Trigonal Cu2MoI6 from first principles

Cu2MoI6 was built from Cu2MoCl6 (R-3; itself a constructed crystal) by replacing Cl by I.

r2SCAN+rVV10: meta-GGA DFT (VASP), gave the structure
rev-vdW-DF2: plane-wave DFT (VASP), relaxed for itself
SOGGA: plane-wave DFT (VASP), at the r2SCAN+rVV10 geometry

Computing times, on virtual CPUs of a shared AMD EPYC server
Method | k-points | One run
r2SCAN+rVV10 (VASP) | 5×5×5 | not given
rev-vdW-DF2 (VASP) | 5×5×5 | not given
SOGGA (VASP) | 5×5×5 | not given
HSE06 (VASP) | 3×3×3 | not given
PBEsol+DMFT (w2dynamics) | 6×6×6 | 9.3 min on 8 CPUs
One run is the wall time to compute the 9-atom cell from scratch, at fixed geometry with those k-points, plus any analysis of its bands, orbitals and charges, which differs between methods. DMFT's k-points and times are for primitive cells, which can have fewer atoms, and one run covers its bands and all the iterations of its loop.

r2SCAN+rVV10 tends to overstate a metal's moments. The formation energy's elemental references include the I2 molecule. SOGGA is a GGA for solids, which keeps the gradient expansion to second order. The density of states is a broadened average over interpolated bands, and can be 20% or more from the value at the Fermi level itself. The spins were started parallel, and another order may lie lower.

The crystal is trigonal, R-3 (No. 148, hexagonal axes), with a = 7.065 Å, c = 20.169 Å. Its sites are I 18f (0.3573, 0.0070, 0.2515); Cu 6c (0, 0, 0.2580); Mo 3a (0, 0, 0).

Method | Formation energy (eV/atom) | Spin moment per atom (μB) | Volume per atom (Å³) | Density of states at E_F (states/eV per atom)
r2SCAN+rVV10 | −0.479 | 0.23 | 32.30 | 0.65
rev-vdW-DF2 | −0.415 | 0.22 | 31.77 | 0.55
SOGGA | n/a | 0.22 | n/a | 0.57

It has no band gap in r2SCAN+rVV10, and the states at the Fermi level are mainly I p, Cu d and Mo d. Dynamical mean-field theory (PBEsol+DMFT in w2dynamics; U = 3.7 eV and J = 0.53 eV on Mo d; a static U of 3 eV on I p) describes the paramagnet at 600 K. Such results depend on U and J, and some true Mott insulators stay metals. The paramagnet is a metal whose carriers scatter strongly off the large moments of Mo, so no mass enhancement is given. It has unscreened d moments of up to 2.4 μB.